Relaxed crystal structures

Ti2RuIr (Fm-3m), relaxed in PBEsol:
{"group": "Fm-3m", "cell": {"a": 6.121}, "sites": [["Ti", "8c", 0.25, 0.25, 0.25], ["Ru", "4a", 0, 0, 0], ["Ir", "4b", 0.5, 0.5, 0.5]]}

Ti3WRu4 (Im-3m), relaxed in r2SCAN:
{"group": "Im-3m", "cell": {"a": 6.148}, "sites": [["W", "2a", 0, 0, 0], ["Ti", "6b", 0, 0.5, 0.5], ["Ru", "8c", 0.25, 0.25, 0.25]]}

Ti2TaRu3 (P-3m1), relaxed in PBEsol:
{"group": "P-3m1", "cell": {"a": 4.354, "c": 5.332}, "sites": [["Ta", "1a", 0, 0, 0], ["Ti", "2d", "1/3", "2/3", 0.6625], ["Ru", "2d", "1/3", "2/3", 0.1684], ["Ru", "1b", 0, 0, 0.5]]}

Ti2CoOs (Fm-3m), relaxed in r2SCAN:
{"group": "Fm-3m", "cell": {"a": 6.087}, "sites": [["Ti", "8c", 0.25, 0.25, 0.25], ["Os", "4a", 0, 0, 0], ["Co", "4b", 0.5, 0.5, 0.5]]}

Ti2OsRh (Fm-3m), relaxed in PBEsol:
{"group": "Fm-3m", "cell": {"a": 6.128}, "sites": [["Ti", "8c", 0.25, 0.25, 0.25], ["Os", "4a", 0, 0, 0], ["Rh", "4b", 0.5, 0.5, 0.5]]}

Ti2TcPt (Fm-3m), relaxed in PBEsol:
{"group": "Fm-3m", "cell": {"a": 6.179}, "sites": [["Ti", "8c", 0.25, 0.25, 0.25], ["Tc", "4a", 0, 0, 0], ["Pt", "4b", 0.5, 0.5, 0.5]]}

Ti3Ru2Ir (P-3m1), relaxed in r2SCAN:
{"group": "P-3m1", "cell": {"a": 4.343, "c": 5.331}, "sites": [["Ir", "1a", 0, 0, 0], ["Ru", "2d", "1/3", "2/3", 0.6676], ["Ti", "2d", "1/3", "2/3", 0.1713], ["Ti", "1b", 0, 0, 0.5]]}
